Relaxed surfaces of Cr2UO6 (P-31m)

Miller indices refer to the conventional cell with roughly a = 5.0 Å, c = 4.6 Å. A slab's termination, or an adsorbate's site, needn't be the most stable one. Unless it was free, the lattice is the bulk crystal's, which may come from another functional.

A (10-11) slab (6 Cr, 18 O and 3 U atoms), relaxed in r2SCAN:
27
Lattice="4.9712 0 0 2.4856 6.347 0 0 0 24.2266" pbc="T T F"
O 0.936 1.493 7.769
O 6.449 4.251 8.163
Cr 2.315 2.432 8.476
O 3.31 0.709 8.634
U 4.934 5.155 8.946
O 4.078 3.259 8.97
Cr 4.952 1.475 9.359
O 3.286 6.023 9.785
O 1.577 2.315 10.178
O 5.814 5.065 10.877
O 4.126 1.317 11.244
Cr 2.468 5.881 11.596
O 3.348 4.133 11.857
U 2.485 2.22 12.113
O 1.623 0.307 12.37
Cr 4.988 4.906 12.631
O 5.816 3.123 12.982
O 6.614 5.722 13.349
O 3.394 2.125 14.048
O 4.17 4.764 14.441
Cr 4.99 2.966 14.867
O 0.893 1.181 15.256
U 2.523 5.632 15.281
O 1.661 3.732 15.592
Cr 2.655 2.008 15.75
O 3.493 0.189 16.063
O 4.034 2.948 16.457

A (10-11) slab with H added as an adsorbate (6 Cr, 1 H, 18 O and 3 U atoms, net moment 1 μB), relaxed in r2SCAN with the first 17 atoms held:
28
Lattice="4.9712 0 0 2.4856 6.347 0 0 0 24.2266" pbc="T T F"
O 0.936 1.493 6.519
O 6.449 4.251 6.913
Cr 2.315 2.432 7.226
O 3.31 0.709 7.384
O 4.078 3.259 7.72
U 4.934 5.155 7.696
Cr 4.952 1.475 8.109
O 3.286 6.023 8.535
O 1.577 2.315 8.928
O 5.814 5.065 9.627
O 4.126 1.317 9.994
Cr 2.468 5.881 10.346
O 3.348 4.133 10.607
U 2.485 2.22 10.863
O 1.623 0.307 11.12
Cr 4.988 4.906 11.381
O 5.816 3.123 11.732
O 6.606 5.738 12.088
O 3.339 2.14 12.839
O 4.211 4.737 13.175
Cr 4.952 2.932 13.582
O 0.945 1.231 13.986
U 2.56 5.693 13.994
Cr 2.711 1.903 14.586
O 1.55 3.645 14.654
O 3.489 0.182 14.909
O 4.076 2.944 15.243
H 5.947 3.682 15.444

A (10-11) slab with H added as an adsorbate (6 Cr, 1 H, 18 O and 3 U atoms, net moment 1 μB), relaxed in r2SCAN with the first 17 atoms held:
28
Lattice="4.9712 0 0 2.4856 6.347 0 0 0 24.2266" pbc="T T F"
O 0.936 1.493 6.519
O 6.449 4.251 6.913
Cr 2.315 2.432 7.226
O 3.31 0.709 7.384
O 4.078 3.259 7.72
U 4.934 5.155 7.696
Cr 4.952 1.475 8.109
O 3.286 6.023 8.535
O 1.577 2.315 8.928
O 5.814 5.065 9.627
O 4.126 1.317 9.994
Cr 2.468 5.881 10.346
O 3.348 4.133 10.607
U 2.485 2.22 10.863
O 1.623 0.307 11.12
Cr 4.988 4.906 11.381
O 5.816 3.123 11.732
O 6.606 5.755 12.094
O 3.32 2.112 12.861
O 4.247 4.778 13.166
Cr 4.925 2.986 13.614
U 2.519 5.622 13.991
O 0.818 1.186 14.091
O 1.578 3.788 14.362
Cr 2.555 2.117 14.572
O 3.332 0.312 15.169
O 3.955 3.11 15.214
H 5.205 5.989 15.497

A (10-11) slab with CH3 added as an adsorbate (1 C, 6 Cr, 3 H, 18 O and 3 U atoms, net moment 1 μB), relaxed in r2SCAN with the first 17 atoms held:
31
Lattice="4.9712 0 0 2.4856 6.347 0 0 0 24.2266" pbc="T T F"
O 0.936 1.493 6.519
O 6.449 4.251 6.913
Cr 2.315 2.432 7.226
O 3.31 0.709 7.384
O 4.078 3.259 7.72
U 4.934 5.155 7.696
Cr 4.952 1.475 8.109
O 3.286 6.023 8.535
O 1.577 2.315 8.928
O 5.814 5.065 9.627
O 4.126 1.317 9.994
Cr 2.468 5.881 10.346
O 3.348 4.133 10.607
U 2.485 2.22 10.863
O 1.623 0.307 11.12
Cr 4.988 4.906 11.381
O 5.816 3.123 11.732
O 6.595 5.744 12.072
O 3.423 2.139 12.811
O 4.215 4.741 13.194
Cr 5.046 2.988 13.567
O 0.919 1.245 13.987
U 2.484 5.642 14.007
O 1.685 3.674 14.408
Cr 2.621 1.936 14.475
O 3.436 0.237 14.924
O 4.09 2.968 15.306
H 5.242 1.681 16.466
C 4.7 2.633 16.528
H 5.399 3.422 16.818
H 3.938 2.531 17.308

A (10-11) slab with CH3 added as an adsorbate (1 C, 6 Cr, 3 H, 18 O and 3 U atoms, net moment 1 μB), relaxed in r2SCAN with the first 17 atoms held:
31
Lattice="4.9712 0 0 2.4856 6.347 0 0 0 24.2266" pbc="T T F"
O 0.936 1.493 6.519
O 6.449 4.251 6.913
Cr 2.315 2.432 7.226
O 3.31 0.709 7.384
O 4.078 3.259 7.72
U 4.934 5.155 7.696
Cr 4.952 1.475 8.109
O 3.286 6.023 8.535
O 1.577 2.315 8.928
O 5.814 5.065 9.627
O 4.126 1.317 9.994
Cr 2.468 5.881 10.346
O 3.348 4.133 10.607
U 2.485 2.22 10.863
O 1.623 0.307 11.12
Cr 4.988 4.906 11.381
O 5.816 3.123 11.732
O 6.589 5.749 12.06
O 3.433 2.144 12.812
O 4.223 4.741 13.209
Cr 5.058 2.988 13.573
O 0.944 1.251 13.958
U 2.485 5.67 13.989
O 1.701 3.689 14.42
Cr 2.627 1.956 14.478
O 3.432 0.234 14.894
O 4.16 2.858 15.335
H 4.623 4.82 15.842
C 4.103 3.936 16.237
H 3.061 4.186 16.49
H 4.602 3.67 17.174

A (10-11) slab (6 Cr, 18 O and 3 U atoms), relaxed in r2SCAN with the first 17 atoms held:
27
Lattice="4.9712 0 0 2.4856 6.347 0 0 0 24.2266" pbc="T T F"
O 0.936 1.493 6.519
O 6.449 4.251 6.913
Cr 2.315 2.432 7.226
O 3.31 0.709 7.384
O 4.078 3.259 7.72
U 4.934 5.155 7.696
Cr 4.952 1.475 8.109
O 3.286 6.023 8.535
O 1.577 2.315 8.928
O 5.814 5.065 9.627
O 4.126 1.317 9.994
Cr 2.468 5.881 10.346
O 3.348 4.133 10.607
U 2.485 2.22 10.863
O 1.623 0.307 11.12
Cr 4.988 4.906 11.381
O 5.816 3.123 11.732
O 6.607 5.74 12.085
O 3.402 2.106 12.817
O 4.205 4.747 13.179
Cr 5.016 2.986 13.577
O 0.924 1.267 14.05
U 2.501 5.65 14.014
O 1.666 3.708 14.346
Cr 2.719 1.953 14.525
O 3.351 0.284 14.862
O 3.958 2.914 15.213

A (10-11) slab with H added as an adsorbate (6 Cr, 1 H, 18 O and 3 U atoms, net moment 1 μB), relaxed in HSE06+D4 with the first 17 atoms held:
28
Lattice="4.9712 0 0 2.4856 6.347 0 0 0 24.2266" pbc="T T F"
O 0.936 1.493 6.519
O 6.449 4.251 6.913
Cr 2.315 2.432 7.226
O 3.31 0.709 7.384
O 4.078 3.259 7.72
U 4.934 5.155 7.696
Cr 4.952 1.475 8.109
O 3.286 6.023 8.535
O 1.577 2.315 8.928
O 5.814 5.065 9.627
O 4.126 1.317 9.994
Cr 2.468 5.881 10.346
O 3.348 4.133 10.607
U 2.485 2.22 10.863
O 1.623 0.307 11.12
Cr 4.988 4.906 11.381
O 5.816 3.123 11.732
O 6.605 5.748 12.092
O 3.302 2.109 12.807
O 4.228 4.762 13.155
Cr 4.916 2.97 13.585
O 0.797 1.145 14.049
U 2.514 5.593 13.956
O 1.575 3.776 14.319
Cr 2.538 2.087 14.534
O 3.322 0.28 15.111
O 3.936 3.068 15.17
H 5.204 5.966 15.462

A (10-11) slab (6 Cr, 18 O and 3 U atoms), relaxed in HSE06+D4 with the first 17 atoms held:
27
Lattice="4.9712 0 0 2.4856 6.347 0 0 0 24.2266" pbc="T T F"
O 0.936 1.493 6.519
O 6.449 4.251 6.913
Cr 2.315 2.432 7.226
O 3.31 0.709 7.384
O 4.078 3.259 7.72
U 4.934 5.155 7.696
Cr 4.952 1.475 8.109
O 3.286 6.023 8.535
O 1.577 2.315 8.928
O 5.814 5.065 9.627
O 4.126 1.317 9.994
Cr 2.468 5.881 10.346
O 3.348 4.133 10.607
U 2.485 2.22 10.863
O 1.623 0.307 11.12
Cr 4.988 4.906 11.381
O 5.816 3.123 11.732
O 6.605 5.732 12.073
O 3.388 2.106 12.769
O 4.186 4.724 13.178
Cr 5.028 2.959 13.555
O 0.924 1.238 14.012
U 2.498 5.625 13.972
O 1.676 3.668 14.321
Cr 2.706 1.927 14.478
O 3.371 0.237 14.767
O 3.945 2.831 15.181

A (10-11) slab with CH3 added as an adsorbate (1 C, 6 Cr, 3 H, 18 O and 3 U atoms, net moment 1 μB), relaxed in HSE06+D4 with the first 17 atoms held:
31
Lattice="4.9712 0 0 2.4856 6.347 0 0 0 24.2266" pbc="T T F"
O 0.936 1.493 6.519
O 6.449 4.251 6.913
Cr 2.315 2.432 7.226
O 3.31 0.709 7.384
O 4.078 3.259 7.72
U 4.934 5.155 7.696
Cr 4.952 1.475 8.109
O 3.286 6.023 8.535
O 1.577 2.315 8.928
O 5.814 5.065 9.627
O 4.126 1.317 9.994
Cr 2.468 5.881 10.346
O 3.348 4.133 10.607
U 2.485 2.22 10.863
O 1.623 0.307 11.12
Cr 4.988 4.906 11.381
O 5.816 3.123 11.732
O 6.594 5.734 12.064
O 3.402 2.132 12.759
O 4.196 4.718 13.189
Cr 5.043 2.959 13.547
O 0.911 1.215 13.958
U 2.481 5.606 13.966
Cr 2.602 1.902 14.435
O 1.678 3.636 14.375
O 3.457 0.191 14.848
O 4.075 2.912 15.264
H 5.126 1.602 16.481
C 4.672 2.601 16.485
H 5.447 3.338 16.716
H 3.925 2.621 17.288

A (10-11) slab with CH3 added as an adsorbate (1 C, 6 Cr, 3 H, 18 O and 3 U atoms, net moment 1 μB), relaxed in HSE06+D4 with the first 17 atoms held:
31
Lattice="4.9712 0 0 2.4856 6.347 0 0 0 24.2266" pbc="T T F"
O 0.936 1.493 6.519
O 6.449 4.251 6.913
Cr 2.315 2.432 7.226
O 3.31 0.709 7.384
O 4.078 3.259 7.72
U 4.934 5.155 7.696
Cr 4.952 1.475 8.109
O 3.286 6.023 8.535
O 1.577 2.315 8.928
O 5.814 5.065 9.627
O 4.126 1.317 9.994
Cr 2.468 5.881 10.346
O 3.348 4.133 10.607
U 2.485 2.22 10.863
O 1.623 0.307 11.12
Cr 4.988 4.906 11.381
O 5.816 3.123 11.732
O 6.589 5.739 12.053
O 3.406 2.136 12.763
O 4.202 4.717 13.203
Cr 5.052 2.958 13.554
O 0.93 1.217 13.933
U 2.48 5.634 13.951
Cr 2.605 1.918 14.443
O 1.693 3.651 14.39
O 3.446 0.187 14.824
O 4.139 2.807 15.295
H 4.655 4.731 15.854
C 4.099 3.855 16.214
H 3.063 4.139 16.454
H 4.566 3.553 17.158
